Relaxed structures from a DFT study of antisite disorder in PdSi (Pnma); long-range order parameter 0.75, where 1 is ordered and 0 random

They can include metastable forms, forms that only their symmetry keeps from distorting, and reference structures, such as a clean host or a free molecule. Many lattices were held, and may come from another functional. Learned potentials proposed many of the starting structures, and made any amorphous part.

A periodic cell (96 Pd and 96 Si atoms), relaxed in PBEsol with the lattice free:
192
Lattice="5.6195 0.0278 -12.6479 11.2299 6.6106 6.3029 5.6278 -13.2743 0.04" pbc="T T T"
Si 7.476 -4.069 -12.022
Si 11.32 -12.078 -11.511
Pd 11.28 -8.935 -11.454
Pd 8.162 0.893 -10.793
Pd 8.446 -5.883 -10.711
Pd 8.337 -2.154 -10.518
Si 10.258 -10.643 -9.915
Si 15.701 -10.545 -9.897
Si 10.289 -7.292 -9.862
Si 10.295 -0.85 -9.945
Pd 10.373 -3.934 -9.803
Si 12.125 -9.054 -9.094
Si 6.648 -5.97 -9.093
Si 12.074 -5.464 -9.134
Si 12.191 -2.551 -9.087
Si 12.046 0.846 -9.054
Si 6.463 0.667 -8.974
Si 6.666 -2.847 -8.904
Pd 13.562 -7.276 -8.451
Pd 8.43 -10.813 -8.317
Pd 13.882 -10.603 -8.303
Pd 8.449 -7.389 -8.227
Pd 8.354 -4.466 -8.155
Pd 14.002 -4.196 -8.233
Si 8.446 -0.883 -8.164
Pd 14.049 -0.684 -8.228
Pd 11.043 2.542 -7.685
Pd 16.959 -4.059 -7.567
Pd 11.133 -10.776 -7.547
Pd 11.209 -0.913 -7.541
Pd 16.84 -0.815 -7.521
Pd 11.117 -7.462 -7.421
Pd 5.686 -4.527 -7.426
Si 5.777 -1.199 -7.439
Si 15.197 -8.633 -7.244
Pd 11.32 -3.905 -7.16
Pd 17.486 -7.818 -7.101
Si 9.581 -12.716 -7.034
Si 20.599 -5.901 -6.897
Si 9.337 0.931 -6.868
Si 9.156 -2.713 -6.787
Si 15.078 -2.499 -6.831
Si 9.422 -9.105 -6.735
Pd 15.307 -6.092 -6.696
Si 14.891 1.144 -6.661
Si 9.608 -5.746 -6.626
Si 13.244 -7.313 -6.05
Pd 14.792 5.135 -6.121
Si 12.999 -10.727 -6.005
Si 18.822 -3.972 -5.994
Si 13.065 -0.761 -5.964
Si 18.674 -0.792 -5.953
Si 7.564 -10.656 -5.933
Si 7.413 -7.416 -5.894
Si 13.441 -4.444 -5.906
Pd 13.184 2.888 -5.928
Si 7.262 -0.918 -5.633
Si 7.059 -4.616 -5.415
Si 10.899 3.647 -5.422
Si 17.201 -5.786 -5.341
Pd 11.2 0.929 -5.265
Pd 16.959 -2.478 -5.155
Pd 4.63 -5.482 -5.14
Si 11.075 -2.568 -5.12
Pd 16.869 0.84 -5.127
Si 11.382 -8.953 -5.038
Pd 11.469 -5.807 -5.024
Pd 5.376 0.923 -5.037
Pd 5.653 -2.632 -4.868
Si 8.444 -12.546 -4.828
Pd 16.884 3.897 -4.824
Pd 14.154 -2.507 -4.555
Pd 8.315 0.947 -4.568
Pd 17.982 -7.962 -4.487
Pd 19.712 -5.682 -4.548
Pd 13.949 -9.101 -4.429
Pd 8.734 -6.01 -4.416
Pd 8.414 -2.692 -4.44
Pd 19.751 -2.371 -4.375
Pd 14.13 0.653 -4.356
Pd 8.494 -8.958 -4.327
Pd 14.138 -6.071 -4.177
Si 14.36 3.921 -4.172
Si 15.914 5.965 -3.954
Si 16 -4.323 -3.78
Si 10.156 -0.753 -3.826
Si 4.527 -0.896 -3.551
Si 15.912 -0.911 -3.626
Si 10.074 2.426 -3.56
Si 10.261 -10.573 -3.523
Si 4.817 -7.31 -3.542
Si 10.241 -4.241 -3.511
Si 15.857 -7.637 -3.389
Si 10.426 -7.422 -3.395
Si 15.896 2.202 -3.34
Si 4.52 -4.057 -3.23
Pd 6.376 -5.567 -3.114
Si 12.301 -2.678 -2.96
Si 12.194 0.76 -2.989
Si 6.476 0.823 -2.852
Si 6.968 -12.35 -2.813
Si 17.866 -5.841 -2.828
Si 17.916 -2.472 -2.756
Si 6.656 -9.004 -2.687
Si 12.221 -9.157 -2.578
Si 12.334 -5.666 -2.592
Si 6.699 -2.525 -2.57
Pd 8.276 -0.68 -2.353
Pd 13.731 2.541 -2.317
Si 11.96 4.128 -2.305
Pd 13.968 5.791 -2.347
Pd 14.233 -4.09 -2.234
Pd 8.381 -4.23 -2.012
Pd 14.082 -1.106 -2.035
Pd 8.26 2.363 -1.978
Pd 8.428 -10.556 -1.904
Pd 14.031 -7.558 -1.761
Pd 8.493 -7.365 -1.814
Pd 2.731 -0.955 -1.76
Pd 2.692 -3.963 -1.692
Pd 11.333 -0.935 -1.603
Pd 16.953 -4.185 -1.265
Pd 11.118 -3.986 -1.292
Pd 5.476 -0.734 -1.296
Pd 11.038 2.119 -1.28
Pd 11.129 -10.899 -1.166
Pd 5.635 -10.815 -1.19
Pd 5.593 -7.415 -1.19
Pd 16.801 -0.855 -1.167
Si 11.333 -7.289 -1.033
Pd 16.832 -7.258 -1.018
Pd 5.528 -3.977 -0.977
Si 14.771 0.873 -0.909
Pd 15.085 4.122 -0.57
Si 9.605 0.292 -0.475
Si 3.658 0.849 -0.451
Si 9.465 3.944 -0.472
Si 14.973 -5.627 -0.369
Si 15.156 -2.649 -0.405
Si 9.495 -9.011 -0.303
Si 3.851 -5.71 -0.349
Si 9.415 -5.547 -0.311
Pd 9.204 -2.185 -0.347
Si 3.863 -2.395 -0.1
Si 12.88 -1.515 0.166
Si 13.231 5.41 0.217
Pd 13.283 -3.972 0.275
Si 7.518 -10.58 0.393
Si 7.487 -7.317 0.409
Si 7.555 -3.844 0.38
Pd 13.305 2.149 0.436
Si 7.35 2.298 0.384
Si 1.436 -0.935 0.462
Pd 7.552 -0.103 0.456
Si 13.178 -7.413 0.59
Pd 5.718 -5.85 1.148
Pd 5.885 -2.19 1.137
Pd 11.294 4.091 1.122
Pd 11.38 -9.235 1.17
Pd 11.323 -5.831 1.152
Pd 16.978 -2.51 1.222
Pd 16.947 -5.652 1.252
Pd 5.301 0.989 1.344
Pd 11.207 -2.723 1.436
Pd 11.158 0.738 1.435
Si 13.677 0.188 1.761
Pd 8.505 3.997 1.801
Pd 8.392 -9.006 1.943
Pd 8.406 -5.665 1.928
Pd 14.175 -5.772 2.027
Pd 14.319 -2.291 2.133
Pd 8.503 -2.558 2.236
Pd 14.08 4.096 2.16
Si 8.718 0.684 2.279
Si 15.939 -7.446 2.52
Si 15.916 -4.11 2.77
Si 10.337 -1.061 2.849
Si 10.351 2.581 2.779
Si 10.26 -4.417 2.875
Pd 10.456 -7.535 3.247
Si 12.337 -9.103 3.528
Si 12.27 -5.999 3.647
Si 12.353 -2.494 3.574
Si 12.178 4.134 3.574
Si 12.299 0.88 3.699
Pd 14.168 -7.54 4.079
Pd 8.34 2.334 4.08
Pd 14.08 -4.14 4.358
Pd 14.06 -0.736 4.392
Pd 11.265 6.01 4.796
Pd 11.159 2.467 5.146
Si 15.129 -2.427 5.827

A periodic cell (96 Pd and 96 Si atoms), relaxed in PBEsol with the lattice free:
192
Lattice="0.0501 -0.0636 -12.6278 -11.2383 -9.907 -0.0077 -11.3317 10.0064 0.0983" pbc="T T T"
Si -3.796 -0.88 -12.275
Si -3.763 2.358 -12.27
Pd -9.099 5.773 -12.262
Si -9.453 8.323 -12.321
Si -9.363 -7.65 -12.179
Si -9.479 -4.293 -12.201
Si -15.007 -0.744 -12.162
Pd -7.746 -0.18 -12.236
Si -14.937 -4.16 -12.063
Si -15.189 2.521 -12.147
Si -15.105 5.715 -12.069
Pd -11.176 -5.961 -11.468
Pd -5.372 0.767 -11.493
Pd -11.29 1.186 -11.481
Pd -11.158 -9.304 -11.442
Pd -5.562 -2.605 -11.434
Pd -16.664 -2.521 -11.374
Pd -11.245 -2.351 -11.368
Pd -5.373 3.972 -11.4
Pd -16.815 0.86 -11.308
Si -8.849 1.663 -11.31
Pd -16.926 4.108 -11.298
Pd -11.501 7.404 -11.271
Pd -11.346 4.042 -11.085
Si -19.997 0.228 -10.892
Pd -8.308 -2.778 -10.819
Si -2.888 -2.521 -10.768
Pd -13.897 -5.943 -10.7
Pd -8.384 -5.946 -10.734
Pd -2.684 0.784 -10.721
Pd -13.94 -2.353 -10.608
Pd -14.053 0.969 -10.637
Pd -8.121 3.857 -10.522
Pd -14.124 4.078 -10.507
Pd -19.34 -2.484 -10.429
Si -12.234 -4.158 -10.17
Si -6.746 -0.946 -10.074
Si -12.09 -0.547 -9.952
Pd -9.517 -0.468 -9.976
Si -12.147 -7.607 -9.884
Si -17.516 -4.304 -9.906
Si -6.643 -4.276 -9.884
Si -1.006 -0.888 -9.856
Si -17.617 -0.899 -9.799
Si -17.93 2.481 -9.812
Si -12.345 5.746 -9.716
Si -12.31 2.429 -9.599
Pd -7.227 1.265 -9.399
Si -4.669 0.935 -9.185
Pd -10 2.037 -9.229
Si -10.214 -6.028 -9.132
Si -15.721 -5.95 -9.06
Si -10.156 -2.566 -9.135
Si -10.197 7.296 -9.14
Si -4.929 -2.494 -9.018
Si -21.556 0.854 -9.012
Si -15.885 0.914 -8.99
Si -15.654 -2.513 -8.902
Si -15.958 4.229 -8.91
Si -10.279 4.366 -8.813
Pd -3.081 -1.045 -8.57
Si -8.259 5.671 -8.637
Pd -19.653 -0.552 -8.522
Pd -8.539 -4.262 -8.414
Pd -2.781 2.349 -8.351
Pd -13.962 -0.571 -8.286
Pd -13.727 -4.249 -8.181
Pd -19.761 2.453 -8.247
Pd -14.262 6.045 -8.19
Pd -14.196 2.575 -8.123
Si -11.241 -4.264 -7.921
Si -8.424 -0.642 -7.882
Pd -5.836 -0.659 -7.686
Pd -8.239 3.319 -7.692
Pd -11.128 8.981 -7.668
Pd -11.179 -0.64 -7.617
Pd -11.176 -7.627 -7.548
Pd -16.529 -4.283 -7.54
Pd -5.766 -4.195 -7.542
Pd -16.788 -0.791 -7.522
Pd -16.958 2.507 -7.524
Pd -5.506 2.477 -7.438
Pd -11.493 6.031 -7.392
Pd -11.546 2.868 -7.187
Si -12.891 -2.275 -6.961
Pd -18.813 -2.747 -6.914
Si -7.636 -2.691 -6.785
Si -18.606 0.818 -6.787
Si -12.9 -6.143 -6.663
Si -13.019 0.986 -6.662
Si -7.534 1.25 -6.646
Si -13.272 4.447 -6.578
Si -13.165 7.798 -6.627
Pd -1.832 0.346 -6.542
Si -20.414 -0.932 -6.174
Si -7.342 4.866 -6.186
Si -3.954 -0.691 -6.055
Si -9.153 -7.473 -6.014
Si -3.646 2.105 -6.032
Pd -8.278 -5.187 -5.868
Si -14.696 -4.342 -5.882
Si -14.959 -0.685 -5.906
Si -15.147 2.649 -5.845
Si -9.59 2.687 -5.789
Si -15.387 5.91 -5.754
Si -9.525 6.206 -5.815
Si -10.424 -4.096 -5.713
Si -9.459 -0.589 -5.721
Pd -16.608 -2.508 -5.277
Pd -5.755 -2.232 -5.329
Pd -16.965 3.99 -5.156
Pd -11.144 7.861 -5.186
Pd -11.354 -1.975 -5.07
Pd -5.757 0.772 -5.062
Pd -16.798 0.875 -5.087
Pd -11.242 0.973 -5.065
Pd -10.76 -9.159 -5.026
Pd -11.042 -6.311 -5.033
Pd -5.407 4.215 -5.008
Pd -11.339 4.545 -4.99
Si -13.91 -2.439 -4.653
Pd -8.649 -2.524 -4.525
Pd -3.063 -2.362 -4.52
Pd -13.974 -6.22 -4.437
Si -19.595 0.6 -4.432
Pd -14.048 1.104 -4.334
Pd -14.194 4.308 -4.31
Pd -19.454 -2.117 -4.241
Pd -8.487 1.008 -4.195
Si -8.794 4.291 -4.217
Pd -3.039 0.756 -4.144
Si -1.127 -0.723 -3.76
Si -8.447 -5.84 -3.658
Pd -12.332 -4.106 -3.65
Pd -6.648 -4.132 -3.637
Si -18.04 2.434 -3.563
Si -6.516 2.567 -3.586
Si -12.265 -7.78 -3.545
Si -17.474 -3.895 -3.522
Si -17.388 -1.066 -3.472
Si -6.927 -0.961 -3.527
Si -12.376 2.856 -3.499
Si -12.345 -0.5 -3.442
Si -4.795 -2.724 -2.874
Pd -12.279 6.955 -2.897
Pd -15.428 -2.617 -2.808
Si -10.497 -2.502 -2.818
Si -16.187 4.322 -2.835
Si -10.704 5.016 -2.791
Si -10.642 -5.76 -2.663
Si -15.632 -5.681 -2.732
Si -15.983 0.918 -2.704
Si -10.014 7.503 -2.731
Si -21.535 0.773 -2.587
Si -4.847 0.778 -2.6
Si -10.53 1.646 -2.61
Pd -8.279 5.721 -2.257
Pd -8.44 2.833 -2.114
Pd -8.694 -4.203 -1.904
Pd -2.878 -0.953 -1.944
Pd -19.659 -0.707 -1.862
Pd -2.85 2.381 -1.884
Pd -14.298 2.687 -1.904
Pd -14.137 -0.393 -1.839
Si -8.674 0.17 -1.792
Pd -14.36 5.65 -1.776
Pd -19.774 2.315 -1.74
Si -13.816 -3.94 -1.648
Pd -5.645 -1.052 -1.314
Pd -11.392 -0.215 -1.296
Pd -5.646 2.665 -1.264
Pd -11.259 -7.604 -1.185
Pd -17.036 2.574 -1.177
Pd -5.688 -4.286 -1.072
Pd -16.841 -4.226 -1.111
Pd -11.363 -4.068 -1.067
Pd -16.939 -0.796 -1.072
Pd -11.308 9.043 -1.101
Pd -9.504 -1.892 -0.728
Pd -11.53 5.534 -0.736
Si -7.322 -2.612 -0.561
Si -7.518 -5.837 -0.461
Si -1.813 0.676 -0.453
Si -13.164 7.352 -0.498
Si -13.06 -5.878 -0.428
Si -18.569 -2.618 -0.422
Si -12.984 -2.046 -0.399
Si -13.087 1.242 -0.396
Si -7.38 4.188 -0.264
Si -18.666 0.781 -0.248
Si -9.857 3.514 -0.23
Si -13.227 4.05 -0.204

A periodic cell (96 Pd and 96 Si atoms), relaxed in PBEsol with the lattice free:
192
Lattice="-0.1354 6.5611 -12.6602 11.519 6.5309 6.4332 11.3436 -6.4866 -6.1648" pbc="T T T"
Pd 11.091 0.845 -17.842
Si 10.279 2.473 -16.144
Pd 11.779 0.629 -15.279
Pd 13.826 2.344 -14.758
Pd 8.338 2.658 -14.576
Si 9.732 0.711 -13.84
Pd 10.982 2.846 -13.796
Si 11.591 -1.03 -13.582
Pd 5.692 2.379 -13.637
Pd 16.973 2.538 -13.639
Si 3.938 3.926 -13.032
Si 9.324 4.47 -13.004
Si 14.887 1.484 -12.807
Pd 14.84 4.022 -12.848
Si 7.58 2.438 -12.161
Si 13.134 5.463 -12.165
Si 18.749 5.749 -12.149
Si 7.389 5.867 -12.074
Si 13.163 -0.129 -11.941
Si 10.815 1.123 -11.849
Pd 12.821 2.373 -11.827
Si 1.204 5.403 -11.839
Pd 11.107 4.498 -11.405
Pd 16.728 1.111 -11.288
Pd 5.735 4.052 -11.292
Pd 5.616 7.501 -11.284
Pd 16.992 4.257 -11.166
Pd 11.327 7.364 -11.167
Si 11.672 -1.92 -10.936
Pd 2.718 7.091 -10.872
Pd 3.066 4.19 -10.8
Pd 8.417 0.699 -10.712
Pd 19.738 4.136 -10.677
Pd 19.869 7.433 -10.652
Pd 8.388 4.09 -10.617
Pd 14.032 7.015 -10.504
Pd 8.358 7.446 -10.359
Pd 14.279 0.953 -10.076
Pd 14.245 4.122 -10.112
Pd 10.47 2.305 -9.81
Si 4.553 2.455 -9.792
Si 21.571 5.723 -9.824
Si 4.559 5.832 -9.752
Pd 16.207 8.63 -9.831
Si 10.486 -3.772 -9.698
Si 10.357 -0.356 -9.7
Pd 0.702 4.364 -9.666
Si 16.008 5.934 -9.708
Si 4.489 8.994 -9.723
Si 16.103 2.615 -9.616
Si 10.207 5.883 -9.645
Si 10.246 8.887 -9.637
Si 12.064 4.078 -9.217
Si 6.704 0.872 -8.983
Si 6.529 4.126 -8.976
Si 18.118 7.524 -8.965
Si 17.988 4.16 -8.935
Si 12.277 0.948 -8.85
Si 6.593 7.361 -8.843
Si 12.296 7.411 -8.836
Si 12.369 -2.428 -8.671
Pd 21.23 3.489 -8.48
Pd 8.28 5.582 -8.26
Pd 19.644 5.767 -8.286
Pd 8.512 -0.733 -8.174
Pd 2.697 2.454 -8.169
Pd 8.332 9.184 -8.154
Pd 2.722 5.851 -8.057
Pd 14.12 8.933 -8.057
Pd 14.158 -0.913 -8.038
Si 14.117 2.636 -8.047
Si 8.991 3.09 -8.027
Pd 14.288 5.929 -7.966
Si 19.657 1.932 -7.85
Pd 16.963 -0.764 -7.518
Pd 5.644 -0.737 -7.477
Pd 5.564 2.471 -7.519
Pd 5.498 5.739 -7.472
Pd 11.406 -4.199 -7.419
Pd 17.245 2.383 -7.429
Pd 11.553 5.588 -7.442
Pd 17.062 5.855 -7.355
Pd 11.337 -0.694 -7.306
Pd 11.477 2.628 -7.3
Pd 11.448 9.243 -7.282
Si 9.589 -2.364 -6.67
Si 3.808 0.799 -6.717
Si 15.226 0.863 -6.689
Si 9.552 1.001 -6.669
Si 3.725 4.171 -6.711
Pd 9.603 7.348 -6.667
Si 9.528 10.622 -6.681
Si 15.376 4.173 -6.601
Si 15.336 -2.323 -6.454
Si 15.344 7.479 -6.488
Si 9.504 4.962 -6.272
Si 21.592 3.917 -6.179
Si 7.547 2.663 -5.997
Si 19.06 5.707 -5.897
Si 7.57 8.535 -5.9
Si 7.521 -0.727 -5.846
Si 1.903 2.429 -5.847
Si 13.186 -4.153 -5.651
Si 13.182 -0.778 -5.747
Si 13.237 2.55 -5.688
Si 13.321 5.745 -5.749
Si 13.349 9.054 -5.696
Si 18.915 2.257 -5.519
Pd 7.498 6.058 -5.402
Pd 5.733 1.015 -5.113
Pd 5.602 4.018 -5.101
Pd 11.377 -2.428 -5.016
Pd 11.4 0.904 -4.973
Pd 16.963 0.917 -4.974
Pd 17.218 4.126 -4.987
Pd 11.493 4.174 -4.945
Pd 17.196 7.344 -4.855
Pd 11.686 7.351 -4.9
Si 10.722 9.552 -4.673
Si 2.399 0.346 -4.622
Pd 8.556 -2.497 -4.416
Pd 8.579 0.943 -4.374
Pd 2.771 4.165 -4.386
Pd 14.221 -2.39 -4.262
Pd 14.225 0.873 -4.335
Pd 8.727 3.922 -4.271
Pd 20.029 4.091 -4.303
Pd 14.361 4.148 -4.237
Pd 14.388 7.322 -4.13
Pd 20.244 0.976 -3.949
Pd 9.045 7.845 -3.94
Si 4.963 -0.713 -3.657
Si 4.646 5.73 -3.67
Si 10.321 -0.759 -3.49
Si 16.079 -0.796 -3.48
Si 4.633 2.504 -3.509
Si 10.455 5.805 -3.495
Si 10.412 2.466 -3.379
Si 16.161 2.534 -3.445
Si 16.175 5.714 -3.365
Si 6.753 7.101 -3.127
Si 6.511 -2.685 -2.875
Si 6.746 4.15 -2.863
Si 6.761 0.966 -2.752
Si 18.176 0.794 -2.743
Si 12.453 -2.413 -2.637
Si 12.412 0.939 -2.592
Si 12.481 4.025 -2.637
Si 18.204 4.158 -2.607
Si 12.507 7.321 -2.577
Si 18.028 -2.376 -2.5
Si 1.484 0.604 -2.425
Pd 8.319 -0.97 -2.152
Pd 8.551 5.725 -2.113
Pd 14.184 -0.647 -1.969
Pd 14.339 2.459 -1.958
Pd 8.433 2.585 -1.918
Si 3.371 -0.883 -1.757
Pd 19.931 -0.829 -1.766
Pd 2.901 2.614 -1.847
Pd 20.06 2.635 -1.776
Pd 14.311 5.621 -1.75
Si 5.894 -0.827 -1.342
Pd 11.44 -0.781 -1.235
Pd 17.196 2.425 -1.159
Pd 5.7 2.573 -1.162
Pd 16.997 -0.619 -1.112
Pd 11.31 2.517 -1.142
Pd 11.366 5.579 -1.141
Pd 11.49 8.421 -0.71
Si 20.98 0.811 -0.349
Si 3.983 0.96 -0.334
Si 9.372 4.165 -0.263
Pd 9.33 0.629 -0.238
Si 14.879 0.831 -0.187
Si 15.354 3.911 -0.215
Si 9.541 7.022 -0.149
Si 7.659 2.327 0.434
Si 13.158 5.069 0.434
Si 19.071 2.51 0.457
Pd 7.658 5.758 0.482
Pd 13.521 2.65 0.694
Si 17.089 0.886 0.942
Pd 17.291 4.119 1.207
Pd 5.756 3.902 1.349
Pd 11.217 3.882 1.325
Si 11.475 7.478 1.566
Pd 8.582 3.873 2.11
Pd 14.593 4.405 2.492
Si 10.467 5.583 2.817
Si 12.474 3.947 3.509
Pd 11.509 5.574 5.154
